Relaxed point defects in Ca2SeS (R-3m)

Each is one defect in a periodic cell, named by the atoms that it adds and removes. Nearby atoms may have rearranged, and its site needn't be the most stable one. Unless it was free, the lattice is the bulk crystal's, which may come from another functional.

Ca in place of one S atom (Ca25S11Se12, charge +2), loosely relaxed in r2SCAN+rVV10:
48
Lattice="-8.1868 2.3633 -6.6908 -2.0467 -8.2716 -6.6908 -10.2335 1.1817 6.6908" pbc="T T T"
S -10.223 -3.559 -9.997
Ca -10.235 -5.908 -8.468
Ca -6.164 -5.904 -8.414
Ca -8.196 -2.384 -8.414
Ca -12.251 -2.331 -8.402
Se -10.21 -1.035 -6.767
Se -4.138 -4.758 -6.688
Se -16.359 -4.73 -6.69
Se -14.315 -1.172 -6.677
Se -6.191 -1.2 -6.688
Se -12.215 -4.759 -6.545
Se -8.258 -4.765 -6.521
Ca -4.002 -7.099 -4.954
Ca -18.408 -3.535 -4.98
Ca -8.152 0.089 -4.953
Ca -7.694 -7.327 -4.934
Ca -10.26 -5.92 -4.871
Ca -14.354 -3.532 -4.938
Ca -6.122 -3.531 -4.903
Ca -10.193 -2.995 -4.936
Ca -12.285 0 -4.937
S -14.377 -5.883 -3.355
S -6.053 -5.919 -3.278
S -16.418 -2.387 -3.332
S -4.082 -2.355 -3.343
S -12.294 -2.334 -3.327
S -8.154 -2.279 -3.279
S -14.311 1.156 -3.327
S -10.237 1.182 -3.312
S -6.148 1.201 -3.307
Ca -14.421 -1.234 -1.762
Ca -1.985 -1.143 -1.795
Ca -12.286 -4.7 -1.717
Ca -8.17 -4.716 -1.699
Ca -10.241 -1.169 -1.684
Ca -6.099 -1.169 -1.711
Ca -16.356 2.349 -1.717
Ca -12.277 2.353 -1.685
Se -12.448 -0.095 -0.089
Se -3.957 -0.049 -0.075
Se -12.238 -7.064 -0.029
Se -10.23 -3.527 0.001
Se -8.183 0.075 0.147
Ca -12.33 -2.446 1.733
Ca -10.733 0.894 1.696
Ca -14.423 1.182 1.733
Ca -8.191 -2.391 1.753
S -10.239 -1.234 3.337

Ca in place of one S atom (Ca25S11Se12, charge +4), loosely relaxed in r2SCAN+rVV10:
48
Lattice="-8.1868 2.3633 -6.6908 -2.0467 -8.2716 -6.6908 -10.2335 1.1817 6.6908" pbc="T T T"
S -10.293 -3.535 -10.047
Ca -6.167 -5.873 -8.503
Ca -10.25 -5.882 -8.434
Ca -8.248 -2.457 -8.447
Ca -12.252 -2.318 -8.407
Se -16.494 -4.649 -6.839
Se -10.19 -1.079 -6.751
Se -4.226 -4.717 -6.654
Se -8.282 -4.763 -6.599
Se -12.273 -4.706 -6.641
Se -6.198 -1.395 -6.557
Se -14.149 -1 -6.527
Ca -10.28 -3.298 -5.091
Ca -4.064 -7.088 -4.981
Ca -18.482 -3.514 -4.973
Ca -14.324 -3.499 -4.965
Ca -6.225 -3.625 -4.865
Ca -8.2 0.039 -4.917
Ca -12.154 0.073 -4.913
S -14.308 -5.867 -3.43
S -4.133 -2.385 -3.365
S -16.408 -2.334 -3.393
S -6.148 1.216 -3.379
S -6.392 -5.936 -3.291
S -12.296 -2.353 -3.35
S -8.265 -2.376 -3.311
S -10.232 1.236 -3.328
S -14.482 1.454 -3.331
Ca -8.921 -6.617 -2.81
Ca -2.003 -1.182 -1.889
Ca -6.094 -1.118 -1.819
Ca -14.404 -1.219 -1.75
Ca -10.298 -1.161 -1.738
Ca -12.217 2.347 -1.678
Ca -12.516 -4.596 -1.639
Ca -7.914 -4.242 -1.359
Ca -16.65 1.882 -1.443
Se -3.887 -0.056 -0.173
Se -12.261 -7.041 -0.112
Se -10.294 -3.558 -0.072
Se -12.413 -0.025 -0.067
Se -8.237 0.024 0.003
Ca -5.882 0.963 1.184
Ca -10.456 1.095 1.552
Ca -12.365 -2.385 1.714
Ca -8.229 -2.309 1.749
Ca -14.381 1.162 1.733
S -10.237 -1.167 3.275

Ca in place of one S atom (Ca25S11Se12, charge -2), loosely relaxed in r2SCAN+rVV10:
48
Lattice="-8.1868 2.3633 -6.6908 -2.0467 -8.2716 -6.6908 -10.2335 1.1817 6.6908" pbc="T T T"
S -10.223 -3.565 -10.033
Ca -10.244 -5.911 -8.389
Ca -6.175 -5.896 -8.444
Ca -12.255 -2.363 -8.434
Ca -8.197 -2.399 -8.443
Se -10.205 -1.078 -6.762
Se -16.384 -4.729 -6.715
Se -12.279 -4.717 -6.676
Se -8.233 -4.751 -6.606
Se -4.188 -4.708 -6.633
Se -6.175 -1.281 -6.622
Se -14.234 -1.122 -6.628
Ca -7.935 -7.255 -5.096
Ca -10.262 -3.264 -5.073
Ca -14.317 -3.557 -4.963
Ca -18.418 -3.54 -4.993
Ca -4.058 -7.094 -4.937
Ca -6.178 -3.57 -4.879
Ca -12.242 0.022 -4.924
Ca -8.18 0.033 -4.934
S -14.37 -5.893 -3.363
Ca -10.151 -5.917 -3.392
S -16.389 -2.37 -3.362
S -6.124 -5.919 -3.334
S -4.096 -2.363 -3.346
S -12.295 -2.34 -3.338
S -8.186 -2.339 -3.335
S -14.324 1.175 -3.342
S -10.222 1.193 -3.331
S -6.156 1.206 -3.343
Ca -14.368 -1.2 -1.759
Ca -2.002 -1.156 -1.824
Ca -10.225 -1.192 -1.727
Ca -6.127 -1.153 -1.745
Ca -12.291 2.381 -1.728
Ca -12.497 -4.599 -1.633
Ca -7.982 -4.597 -1.586
Ca -16.38 2.095 -1.612
Se -12.25 -7.074 -0.063
Se -12.369 -0.047 -0.056
Se -3.98 -0.029 -0.077
Se -10.243 -3.542 -0.017
Se -8.179 0.007 0.025
Ca -10.436 1.077 1.613
Ca -12.3 -2.391 1.74
Ca -8.197 -2.345 1.731
Ca -14.362 1.183 1.741
S -10.24 -1.216 3.329

Ca in place of one S atom (Ca25S11Se12, charge +3, atomic moments summing to 0.2 μB), loosely relaxed in r2SCAN+rVV10:
48
Lattice="-8.1868 2.3633 -6.6908 -2.0467 -8.2716 -6.6908 -10.2335 1.1817 6.6908" pbc="T T T"
S -10.227 -3.553 -9.999
Ca -10.234 -5.908 -8.496
Ca -6.159 -5.912 -8.421
Ca -8.201 -2.375 -8.421
Ca -12.249 -2.321 -8.408
Se -10.208 -1.015 -6.78
Se -16.37 -4.726 -6.706
Se -4.163 -4.748 -6.666
Se -14.289 -1.157 -6.653
Se -6.196 -1.227 -6.666
Se -12.209 -4.761 -6.528
Se -8.266 -4.77 -6.492
Ca -7.668 -7.344 -4.97
Ca -4.003 -7.101 -4.952
Ca -18.409 -3.535 -4.977
Ca -10.196 -2.965 -4.97
Ca -8.154 0.088 -4.952
Ca -10.26 -5.92 -4.95
Ca -14.357 -3.53 -4.935
Ca -6.126 -3.533 -4.881
Ca -12.272 0.007 -4.93
S -14.334 -5.88 -3.361
S -6.09 -5.919 -3.269
S -16.424 -2.39 -3.331
S -12.282 -2.36 -3.325
S -4.077 -2.352 -3.343
S -8.173 -2.311 -3.269
S -14.327 1.18 -3.326
S -10.236 1.183 -3.313
S -6.144 1.194 -3.31
Ca -14.434 -1.242 -1.765
Ca -1.976 -1.139 -1.807
Ca -12.358 -4.66 -1.656
Ca -10.25 -1.171 -1.686
Ca -6.089 -1.172 -1.717
Ca -16.356 2.266 -1.657
Ca -12.282 2.346 -1.687
Ca -8.102 -4.675 -1.631
Se -12.469 -0.108 -0.106
Se -3.938 -0.057 -0.089
Se -12.225 -7.057 -0.049
Se -10.233 -3.539 -0.016
Se -8.182 0.082 0.164
Ca -12.331 -2.44 1.734
Ca -10.757 0.881 1.651
Ca -14.419 1.178 1.733
Ca -8.191 -2.395 1.755
S -10.214 -1.199 3.331

Ca in place of one S atom (Ca25S11Se12, charge +1, atomic moments summing to 0.3 μB), relaxed in r2SCAN+rVV10:
48
Lattice="-8.1868 2.3633 -6.6908 -2.0467 -8.2716 -6.6908 -10.2335 1.1817 6.6908" pbc="T T T"
S -10.226 -3.561 -10
Ca -10.238 -5.909 -8.459
Ca -6.157 -5.905 -8.406
Ca -8.194 -2.379 -8.405
Ca -12.268 -2.346 -8.397
Se -10.224 -1.048 -6.759
Se -4.128 -4.754 -6.685
Se -16.355 -4.726 -6.689
Se -14.324 -1.177 -6.677
Se -6.182 -1.195 -6.686
Se -12.216 -4.762 -6.56
Se -8.239 -4.754 -6.543
Ca -4.014 -7.096 -4.968
Ca -18.406 -3.533 -4.982
Ca -8.154 0.078 -4.968
Ca -7.751 -7.368 -4.912
Ca -14.335 -3.536 -4.926
Ca -6.125 -3.533 -4.914
Ca -10.254 -3.027 -4.916
Ca -12.283 -0.001 -4.945
Ca -10.204 -5.888 -4.836
S -14.4 -5.899 -3.348
S -6.06 -5.925 -3.299
S -16.416 -2.385 -3.325
S -4.091 -2.36 -3.339
S -12.328 -2.265 -3.311
S -8.161 -2.28 -3.302
S -14.266 1.092 -3.309
S -10.227 1.189 -3.33
S -6.15 1.201 -3.31
Ca -12.274 -4.673 -1.77
Ca -1.999 -1.152 -1.778
Ca -16.33 2.345 -1.773
Ca -8.18 -4.718 -1.718
Ca -14.409 -1.227 -1.74
Ca -10.24 -1.156 -1.687
Ca -6.122 -1.176 -1.706
Ca -12.262 2.347 -1.685
Se -12.422 -0.082 -0.056
Se -3.976 -0.054 -0.068
Se -12.234 -7.061 -0.045
Se -10.225 -3.523 0.004
Se -8.186 0.076 0.127
Ca -12.324 -2.437 1.731
Ca -10.679 0.922 1.728
Ca -14.413 1.185 1.73
Ca -8.184 -2.368 1.766
S -10.268 -1.25 3.346

Ca in place of one S atom (Ca25S11Se12, charge -1, atomic moments summing to 0.3 μB), loosely relaxed in r2SCAN+rVV10:
48
Lattice="-8.1868 2.3633 -6.6908 -2.0467 -8.2716 -6.6908 -10.2335 1.1817 6.6908" pbc="T T T"
S -10.282 -3.562 -10
Ca -12.322 -2.363 -8.463
Ca -10.286 -5.932 -8.377
Ca -6.164 -5.937 -8.41
Ca -8.21 -2.37 -8.417
Se -12.39 -4.712 -6.756
Se -10.252 -1.079 -6.775
Se -4.102 -4.762 -6.694
Se -6.173 -1.169 -6.689
Se -16.394 -4.768 -6.589
Se -8.267 -4.774 -6.593
Se -14.221 -1.108 -6.585
Ca -10.565 -3.247 -5.156
Ca -4.104 -7.104 -4.955
Ca -6.096 -3.519 -5.005
Ca -8.199 -0.001 -4.958
Ca -18.48 -3.572 -4.913
Ca -14.355 -3.547 -4.903
Ca -12.245 0.02 -4.893
Ca -9.036 -5.225 -3.82
S -14.338 -5.894 -3.353
S -6.311 -5.899 -3.374
S -8.273 -2.545 -3.375
S -16.419 -2.401 -3.302
S -4.129 -2.386 -3.344
S -12.367 -2.307 -3.316
S -14.324 1.089 -3.316
S -10.234 1.173 -3.324
S -6.189 1.16 -3.311
Ca -12.253 -4.709 -1.757
Ca -6.163 -1.214 -1.788
Ca -2.004 -1.157 -1.814
Ca -16.353 2.385 -1.76
Ca -14.361 -1.195 -1.695
Ca -10.29 -1.25 -1.731
Ca -12.359 2.351 -1.736
Ca -8.064 -4.634 -1.251
Se -8.233 -0.108 -0.084
Se -4.011 -0.081 -0.091
Se -12.303 0 0.027
Se -0.01 -0.002 -0.005
Se -10.29 -3.54 0.108
Ca -6.04 0.736 1.517
Ca -10.207 1.197 1.711
Ca -12.315 -2.367 1.767
Ca -8.217 -2.386 1.797
Ca -14.361 1.157 1.775
S -10.235 -1.19 3.349

Ca in place of one Se atom (Ca25S12Se11, charge +2), loosely relaxed in r2SCAN+rVV10:
48
Lattice="-8.1868 2.3633 -6.6908 -2.0467 -8.2716 -6.6908 -10.2335 1.1817 6.6908" pbc="T T T"
S -10.213 -3.549 -9.982
Ca -6.14 -5.911 -8.464
Ca -10.199 -5.942 -8.394
Ca -8.126 -2.388 -8.422
Ca -12.3 -2.394 -8.33
Ca -3.15 -7.633 -7.156
Se -12.265 -4.757 -6.656
Se -8.146 -4.774 -6.713
Se -14.297 -1.159 -6.673
Se -10.177 -1.16 -6.712
Se -16.375 -4.745 -6.633
Ca -8.164 -7.11 -4.952
Ca -6.196 -3.586 -4.996
Ca -14.307 -3.529 -4.981
Ca -10.158 -3.532 -5.031
Ca -12.239 0.059 -4.98
Ca -18.406 -3.585 -4.923
Ca -8.133 0.004 -4.947
Ca -4.247 -6.989 -4.475
S -4.2 -2.5 -3.457
S -10.177 -5.909 -3.364
S -8.186 -2.355 -3.352
S -12.232 -2.219 -3.45
S -16.331 -2.395 -3.35
S -6.099 1.147 -3.33
S -14.299 1.193 -3.333
S -10.215 1.186 -3.305
S -14.179 -5.993 -3.184
S -6.241 -5.881 -3.229
Ca -2.212 -1.586 -2.061
Ca -12.005 -4.375 -2.037
Ca -8.186 -4.709 -1.678
Ca -14.305 -1.174 -1.739
Ca -6.138 -1.211 -1.743
Ca -10.176 -1.133 -1.709
Ca -16.338 2.343 -1.718
Ca -12.31 2.314 -1.635
Se -14.218 -3.721 -0.025
Se -10.214 -3.572 0.011
Se -16.344 -0.03 -0.003
Se -12.266 -0.049 0.045
Se -8.119 -0.025 0.013
Se -3.885 0 -0.026
Ca -12.245 -2.452 1.685
Ca -8.138 -2.377 1.742
Ca -14.336 1.148 1.719
Ca -10.17 1.139 1.74
S -10.195 -1.233 3.325

Ca in place of one Se atom (Ca25S12Se11, charge +4), loosely relaxed in r2SCAN+rVV10:
48
Lattice="-8.1868 2.3633 -6.6908 -2.0467 -8.2716 -6.6908 -10.2335 1.1817 6.6908" pbc="T T T"
S -10.209 -3.591 -10.049
Ca -6.174 -5.895 -8.459
Ca -10.208 -5.939 -8.397
Ca -8.132 -2.375 -8.418
Ca -12.304 -2.391 -8.329
Ca -3.26 -7.571 -7.242
Se -8.165 -4.768 -6.72
Se -12.266 -4.75 -6.657
Se -14.29 -1.159 -6.677
Se -10.125 -1.083 -6.723
Se -16.443 -4.761 -6.621
Ca -8.184 -7.091 -4.953
Ca -6.231 -3.605 -4.994
Ca -14.294 -3.506 -5.001
Ca -10.176 -3.534 -5.04
Ca -12.212 0.071 -5.017
Ca -18.236 -3.487 -4.771
Ca -8.135 -0.196 -4.804
Ca -4.323 -6.943 -4.453
S -4.244 -2.524 -3.485
S -12.223 -2.172 -3.48
S -14.23 1.172 -3.381
S -10.154 1.205 -3.385
S -6.126 1.156 -3.37
S -10.227 -5.945 -3.292
S -16.263 -2.359 -3.295
S -8.209 -2.432 -3.298
S -6.282 -5.871 -3.202
S -14.147 -6.002 -3.131
Ca -12.018 -4.294 -2.084
Ca -2.279 -1.604 -2.129
Ca -16.176 2.249 -1.861
Ca -14.265 -1.15 -1.728
Ca -6.148 -1.229 -1.731
Ca -10.186 -1.125 -1.696
Ca -8.208 -4.734 -1.636
Ca -12.292 2.321 -1.626
Se -14.201 -3.757 -0.02
Se -10.271 -3.65 0.037
Se -16.381 0.018 -0.007
Se -8.123 -0.027 0.009
Se -3.847 0.013 -0.041
Se -12.256 -0.044 0.058
Ca -12.251 -2.448 1.693
Ca -8.127 -2.377 1.722
Ca -14.356 1.129 1.705
Ca -10.166 1.141 1.735
S -10.179 -1.193 3.376

Ca in place of one Se atom (Ca25S12Se11, charge +3, atomic moments summing to 0.2 μB), loosely relaxed in r2SCAN+rVV10:
48
Lattice="-8.1868 2.3633 -6.6908 -2.0467 -8.2716 -6.6908 -10.2335 1.1817 6.6908" pbc="T T T"
S -10.206 -3.567 -10.011
Ca -6.168 -5.899 -8.47
Ca -10.201 -5.942 -8.39
Ca -8.13 -2.389 -8.417
Ca -12.3 -2.395 -8.331
Ca -3.246 -7.589 -7.225
Se -12.264 -4.753 -6.655
Se -8.153 -4.776 -6.714
Se -14.289 -1.16 -6.674
Se -10.16 -1.132 -6.713
Se -16.394 -4.748 -6.628
Ca -6.216 -3.597 -4.993
Ca -14.303 -3.518 -4.986
Ca -10.164 -3.534 -5.034
Ca -12.23 0.063 -4.988
Ca -8.174 -7.101 -4.945
Ca -18.346 -3.553 -4.877
Ca -8.138 -0.064 -4.901
Ca -4.266 -6.972 -4.464
S -4.219 -2.512 -3.473
S -12.227 -2.203 -3.462
S -6.111 1.147 -3.35
S -10.198 -5.924 -3.326
S -16.314 -2.384 -3.334
S -8.195 -2.375 -3.337
S -14.277 1.189 -3.344
S -10.189 1.196 -3.336
S -14.159 -6.006 -3.155
S -6.25 -5.883 -3.218
Ca -2.244 -1.613 -2.089
Ca -11.997 -4.333 -2.049
Ca -16.272 2.312 -1.762
Ca -8.188 -4.714 -1.663
Ca -14.288 -1.164 -1.74
Ca -6.145 -1.22 -1.741
Ca -10.178 -1.127 -1.704
Ca -12.302 2.313 -1.627
Se -14.206 -3.739 -0.023
Se -10.228 -3.597 0.023
Se -16.357 -0.015 -0.005
Se -8.118 -0.025 0.013
Se -3.872 0.003 -0.029
Se -12.259 -0.05 0.051
Ca -12.242 -2.449 1.688
Ca -8.129 -2.375 1.735
Ca -14.339 1.139 1.709
Ca -10.166 1.14 1.736
S -10.184 -1.214 3.356

Ca in place of one Se atom (Ca25S12Se11, charge +1, atomic moments summing to 0.3 μB), relaxed in r2SCAN+rVV10:
48
Lattice="-8.1868 2.3633 -6.6908 -2.0467 -8.2716 -6.6908 -10.2335 1.1817 6.6908" pbc="T T T"
S -10.213 -3.511 -9.918
Ca -6.141 -5.912 -8.467
Ca -10.203 -5.933 -8.393
Ca -8.124 -2.382 -8.419
Ca -12.28 -2.383 -8.336
Ca -3.166 -7.679 -7.113
Se -8.138 -4.769 -6.711
Se -14.292 -1.17 -6.671
Se -10.175 -1.135 -6.701
Se -12.269 -4.751 -6.647
Se -16.399 -4.738 -6.647
Ca -8.141 -7.115 -4.953
Ca -6.177 -3.58 -4.995
Ca -14.329 -3.55 -4.964
Ca -10.154 -3.517 -5.026
Ca -12.237 0.052 -4.967
Ca -18.456 -3.574 -4.917
Ca -8.143 0.03 -4.936
Ca -4.196 -6.994 -4.496
S -4.177 -2.485 -3.456
S -10.129 -5.883 -3.413
S -12.241 -2.252 -3.442
S -16.333 -2.39 -3.339
S -8.169 -2.355 -3.347
S -6.1 1.149 -3.321
S -14.306 1.182 -3.337
S -10.239 1.178 -3.275
S -14.23 -5.981 -3.214
S -6.21 -5.875 -3.232
Ca -2.157 -1.554 -2.074
Ca -12.013 -4.453 -2.033
Ca -16.399 2.373 -1.75
Ca -8.178 -4.716 -1.693
Ca -14.306 -1.179 -1.732
Ca -10.178 -1.151 -1.713
Ca -6.125 -1.206 -1.745
Ca -12.319 2.325 -1.644
Se -14.224 -3.716 -0.032
Se -10.212 -3.582 -0.015
Se -16.346 -0.015 0
Se -12.26 -0.045 0.042
Se -8.121 -0.025 0.015
Se -3.91 -0.01 -0.024
Ca -12.244 -2.464 1.683
Ca -8.144 -2.393 1.736
Ca -14.326 1.164 1.722
Ca -10.174 1.141 1.774
S -10.195 -1.286 3.266
